Relaxed point defects in Ag2GeTe2Se (Cmc21)

Each is one defect in a periodic cell, named by the atoms that it adds and removes. Nearby atoms may have rearranged, and its site needn't be the most stable one. Unless it was free, the lattice is the bulk crystal's, which may come from another functional.

One interstitial Mg atom (Ag16Ge8MgSe8Te16, charge +2), loosely relaxed in r2SCAN+rVV10:
49
Lattice="0 -7.4781 7.0229 0 -7.4781 -7.0229 13.1631 0 0" pbc="T T T"
Se 6.606 -6.254 -4.527
Te 4.449 -9.736 -4.259
Te 8.718 -9.722 -4.284
Te 2.156 -5.98 -4.328
Te 11.035 -6.034 -4.27
Ge 0.008 -4.807 -3.589
Ag 1.84 -8.563 -3.504
Ge 6.581 -8.462 -3.543
Ag 8.643 -4.863 -3.465
Ag 11.342 -8.628 -3.445
Ag 4.584 -4.913 -3.438
Se 0.002 -4.867 -1.064
Se 13.159 -12.32 -1.043
Se 6.592 -8.691 -1.046
Se 6.573 -1.157 -0.991
Te 4.439 -12.659 -0.782
Te 8.721 -12.7 -0.81
Te 2.136 -8.899 -0.814
Te 11.02 -8.876 -0.754
Te 2.076 -1.393 -0.837
Te 11.092 -1.356 -0.814
Te 4.46 -5.146 -0.704
Te 8.675 -5.138 -0.732
Ge 13.161 -10.099 -0.077
Ge 6.572 -6.477 -0.098
Ge 13.156 -2.657 -0.077
Ge 6.571 -13.833 -0.049
Ag 1.979 -13.73 -0.018
Ag 11.189 -13.695 0.037
Ag 8.625 -10.088 0
Ag 4.551 -10.038 0.022
Ag 1.957 -6.29 0.016
Ag 11.188 -6.242 0.014
Ag 4.459 -2.449 -0.012
Ag 8.71 -2.433 -0.028
Mg 6.585 -3.708 1.323
Se 0.003 -10.065 2.449
Se 6.59 -6.334 2.414
Se 0.011 -2.623 2.439
Te 4.437 -9.782 2.743
Te 8.719 -9.733 2.709
Te 2.139 -6.01 2.724
Te 11.034 -6.029 2.737
Ge 6.569 -8.65 3.505
Ag 11.184 -8.663 3.48
Ag 1.996 -8.646 3.459
Ag 4.604 -4.933 3.519
Ag 8.588 -4.923 3.497
Ge 0 -4.829 3.455

One interstitial Mg atom (Ag16Ge8MgSe8Te16), loosely relaxed in r2SCAN+rVV10:
49
Lattice="0 -7.4781 7.0229 0 -7.4781 -7.0229 13.1631 0 0" pbc="T T T"
Se 6.557 -5.958 -4.971
Se 0.012 -10.049 -4.561
Te 2.074 -6.098 -4.432
Te 8.549 -9.503 -4.34
Te 4.65 -9.447 -4.253
Te 11.05 -6.143 -4.333
Ag 8.673 -4.861 -3.809
Ge 13.148 -4.834 -3.663
Ag 2.079 -8.75 -3.555
Ag 4.471 -5.002 -3.63
Ag 11.089 -8.828 -3.511
Ge 6.652 -7.822 -3.263
Mg 6.597 -10.799 -2.446
Te 4.47 -12.582 -1.13
Te 8.689 -12.617 -1.142
Se 13.143 -12.383 -1.092
Se 0.028 -4.85 -1.122
Te 8.628 -5.401 -1.022
Se 6.569 -1.159 -1.025
Te 4.52 -5.405 -0.889
Te 2.113 -8.95 -0.828
Te 11.015 -8.934 -0.778
Te 2.242 -1.549 -0.71
Te 10.968 -1.525 -0.721
Se 6.605 -9.054 -0.399
Ge 6.566 -13.813 -0.281
Ag 2.033 -13.807 -0.165
Ag 11.155 -6.237 -0.182
Ag 11.137 -13.796 -0.062
Ge 13.145 -10.139 -0.113
Ag 1.994 -6.298 -0.099
Ge 0.015 -2.627 -0.083
Ge 6.598 -6.682 -0.035
Ag 8.514 -2.898 0.065
Ag 4.711 -2.875 0.169
Ag 8.878 -10.29 0.344
Ag 4.301 -10.204 0.291
Se 0.006 -10.078 2.42
Se 6.539 -6.344 2.451
Te 2.073 -6.022 2.621
Te 11.073 -6.037 2.564
Te 4.34 -9.762 2.986
Te 8.835 -9.626 2.998
Ag 8.672 -4.766 3.085
Ag 4.472 -4.704 3.092
Ge 13.139 -4.788 3.397
Ge 6.552 -8.59 3.498
Ag 1.86 -8.561 3.642
Ag 11.393 -8.529 3.652

One interstitial Mg atom (Ag16Ge8MgSe8Te16, charge +1, atomic moments summing to 0.7 μB), loosely relaxed in r2SCAN+rVV10:
49
Lattice="0 -7.4781 7.0229 0 -7.4781 -7.0229 13.1631 0 0" pbc="T T T"
Se 6.591 -6.262 -4.497
Te 2.157 -5.985 -4.323
Te 11.031 -6.039 -4.308
Te 8.738 -9.705 -4.169
Te 4.423 -9.745 -4.144
Ge 0.001 -4.824 -3.611
Ag 8.639 -4.799 -3.578
Ag 1.804 -8.56 -3.492
Ge 6.572 -8.46 -3.485
Ag 4.591 -4.814 -3.525
Ag 11.38 -8.605 -3.435
Se 0.017 -12.329 -1.057
Se 13.156 -4.878 -1.075
Se 6.602 -8.604 -1.009
Te 8.728 -5.099 -0.857
Te 2.074 -1.385 -0.859
Te 8.685 -12.769 -0.827
Te 4.485 -12.722 -0.772
Te 2.14 -8.916 -0.803
Te 11.013 -8.908 -0.752
Te 4.411 -5.109 -0.818
Te 11.099 -1.351 -0.832
Se 6.578 -1.311 -0.713
Ge 6.576 -6.322 -0.167
Ge -0.001 -10.109 -0.075
Ge 13.16 -2.655 -0.103
Ge 6.578 -13.959 0.019
Ag 2.001 -13.728 -0.007
Ag 11.189 -13.681 -0.002
Ag 4.585 -10.07 -0.025
Ag 8.598 -10.15 -0.032
Ag 1.97 -6.293 -0.002
Ag 11.164 -6.261 -0.001
Ag 4.355 -2.518 0.109
Ag 8.822 -2.518 0.097
Mg 6.587 -3.606 1.36
Se 6.588 -6.133 2.257
Se 0.003 -2.637 2.417
Se 13.161 -10.074 2.452
Te 4.522 -9.698 2.69
Te 8.63 -9.671 2.663
Te 2.116 -6.067 2.717
Te 11.049 -6.093 2.734
Ag 11.102 -8.758 3.45
Ag 2.059 -8.735 3.427
Ge 13.158 -4.85 3.433
Ag 4.541 -4.983 3.526
Ag 8.644 -4.942 3.479
Ge 6.572 -8.434 3.67
